Relaxed structures: TiAl(101) on Hf-ended SrHfO3(010) (orthorhombic perovskite structure)

The metal film is strained to fit the substrate, and the learned potential PET-MAD placed it. DFT then relaxed the substrate's upper half and the film's two nearest planes, with the rest of the film rigid.

The substrate's slab alone (12 Hf, 36 O and 12 Sr atoms), relaxed in r2SCAN+rVV10:
60
Lattice="5.7537 0 0 0 17.3432 0 0 0 26.6596" pbc="T T F"
O 3.259 0.15 5.5
O 5.371 3.041 5.5
O 3.259 5.931 5.5
O 5.371 8.822 5.5
O 3.259 11.712 5.5
O 5.371 14.603 5.5
Sr 2.976 2.668 5.641
Sr 5.654 5.559 5.641
Sr 2.976 8.449 5.641
Sr 5.654 11.34 5.641
Sr 2.976 14.23 5.641
Sr 5.654 17.121 5.641
O 1.212 1.206 7.227
O 1.665 4.096 7.228
O 1.212 6.987 7.227
O 1.665 9.878 7.228
O 1.212 12.768 7.227
O 1.665 15.659 7.228
Hf 0.007 2.865 7.483
Hf 2.87 5.756 7.483
Hf 0.007 8.646 7.483
Hf 2.87 11.537 7.483
Hf 0.007 14.427 7.483
Hf 2.87 17.318 7.483
O 4.128 1.633 7.822
O 4.503 4.524 7.822
O 4.128 7.414 7.822
O 4.503 10.305 7.822
O 4.128 13.195 7.822
O 4.503 16.086 7.822
O 0.376 2.882 9.565
O 2.489 5.763 9.567
O 0.375 8.637 9.565
O 2.502 11.558 9.566
O 0.387 14.432 9.567
O 2.501 17.317 9.567
Sr 5.706 0.068 9.706
Sr 2.924 2.958 9.706
Sr 5.697 5.854 9.696
Sr 2.924 8.742 9.707
Sr 5.707 11.626 9.709
Sr 2.933 14.521 9.697
O 4.294 1.486 11.324
O 4.338 4.38 11.316
O 4.286 7.268 11.314
O 4.338 10.158 11.326
O 4.297 13.049 11.314
O 4.342 15.938 11.316
Hf 2.822 0.022 11.498
Hf 0.056 2.921 11.497
Hf 2.814 5.807 11.498
Hf 0.053 8.693 11.499
Hf 2.823 11.594 11.496
Hf 0.063 14.478 11.499
O 1.468 10.105 11.748
O 1.409 1.432 11.764
O 1.473 4.318 11.793
O 1.404 7.212 11.8
O 1.41 12.998 11.798
O 1.467 15.886 11.791

The substrate's slab alone (12 Hf, 36 O and 12 Sr atoms), relaxed in r2SCAN+rVV10:
60
Lattice="5.7537 0 0 0 17.3432 0 0 0 26.6596" pbc="T T F"
O 3.259 0.15 5.5
O 5.371 3.041 5.5
O 3.259 5.931 5.5
O 5.371 8.822 5.5
O 3.259 11.712 5.5
O 5.371 14.603 5.5
Sr 2.976 2.668 5.641
Sr 5.654 5.559 5.641
Sr 2.976 8.449 5.641
Sr 5.654 11.34 5.641
Sr 2.976 14.23 5.641
Sr 5.654 17.121 5.641
O 1.212 1.206 7.227
O 1.665 4.096 7.228
O 1.212 6.987 7.227
O 1.665 9.878 7.228
O 1.212 12.768 7.227
O 1.665 15.659 7.228
Hf 0.007 2.865 7.483
Hf 2.87 5.756 7.483
Hf 0.007 8.646 7.483
Hf 2.87 11.537 7.483
Hf 0.007 14.427 7.483
Hf 2.87 17.318 7.483
O 4.128 1.633 7.822
O 4.503 4.524 7.822
O 4.128 7.414 7.822
O 4.503 10.305 7.822
O 4.128 13.195 7.822
O 4.503 16.086 7.822
O 0.384 2.862 9.562
O 2.49 5.752 9.561
O 0.384 8.643 9.562
O 2.49 11.533 9.561
O 0.384 14.424 9.562
O 2.49 17.314 9.561
Sr 5.694 0.102 9.686
Sr 2.934 2.993 9.686
Sr 5.694 5.883 9.686
Sr 2.934 8.774 9.686
Sr 5.694 11.665 9.686
Sr 2.934 14.555 9.686
O 4.266 1.511 11.303
O 4.358 4.402 11.305
O 4.266 7.292 11.303
O 4.358 10.183 11.305
O 4.266 13.073 11.303
O 4.358 15.964 11.305
Hf 2.814 0.033 11.493
Hf 0.057 2.924 11.493
Hf 2.814 5.814 11.493
Hf 0.057 8.705 11.493
Hf 2.814 11.595 11.493
Hf 0.057 14.486 11.493
O 1.364 1.398 11.789
O 1.505 4.29 11.788
O 1.364 7.179 11.789
O 1.505 10.071 11.788
O 1.364 12.96 11.789
O 1.505 15.852 11.788

The strained film alone (28 Al and 28 Ti atoms), relaxed in r2SCAN+rVV10:
56
Lattice="5.7537 0 0 0 17.3432 0 0 0 26.6596" pbc="T T F"
Al 1.458 1.118 14.047
Al 5.568 3.595 14.047
Al 3.924 6.073 14.047
Al 2.28 8.551 14.047
Al 0.636 11.028 14.047
Al 4.746 13.506 14.047
Al 3.102 15.983 14.047
Ti 4.307 1.124 14.198
Ti 2.663 3.601 14.198
Ti 1.019 6.079 14.198
Ti 5.129 8.556 14.198
Ti 3.485 11.034 14.198
Ti 1.841 13.511 14.198
Ti 0.197 15.989 14.198
Al 2.797 1.884 16.387
Ti 5.681 1.88 16.395
Al 1.153 4.361 16.387
Ti 4.037 4.358 16.395
Ti 2.393 6.835 16.395
Al 5.263 6.839 16.387
Ti 0.749 9.313 16.395
Al 3.619 9.316 16.387
Al 1.975 11.794 16.387
Ti 4.859 11.791 16.395
Al 0.332 14.271 16.387
Ti 3.215 14.268 16.395
Ti 1.571 16.746 16.395
Al 4.441 16.749 16.387
Al 0.083 0.192 18.669
Ti 2.96 0.192 18.669
Ti 1.316 2.669 18.669
Al 4.193 2.669 18.669
Al 2.549 5.147 18.669
Ti 5.426 5.147 18.669
Al 0.905 7.624 18.669
Ti 3.782 7.624 18.669
Ti 2.138 10.102 18.669
Al 5.014 10.102 18.669
Ti 0.494 12.58 18.669
Al 3.371 12.58 18.669
Al 1.727 15.057 18.669
Ti 4.604 15.057 18.669
Al 1.413 0.993 20.977
Ti 4.29 0.993 20.977
Ti 2.646 3.471 20.977
Al 5.523 3.471 20.977
Ti 1.002 5.949 20.977
Al 3.879 5.949 20.977
Al 2.235 8.426 20.977
Ti 5.112 8.426 20.977
Al 0.591 10.904 20.977
Ti 3.468 10.904 20.977
Ti 1.824 13.381 20.977
Al 4.701 13.381 20.977
Ti 0.18 15.859 20.977
Al 3.057 15.859 20.977
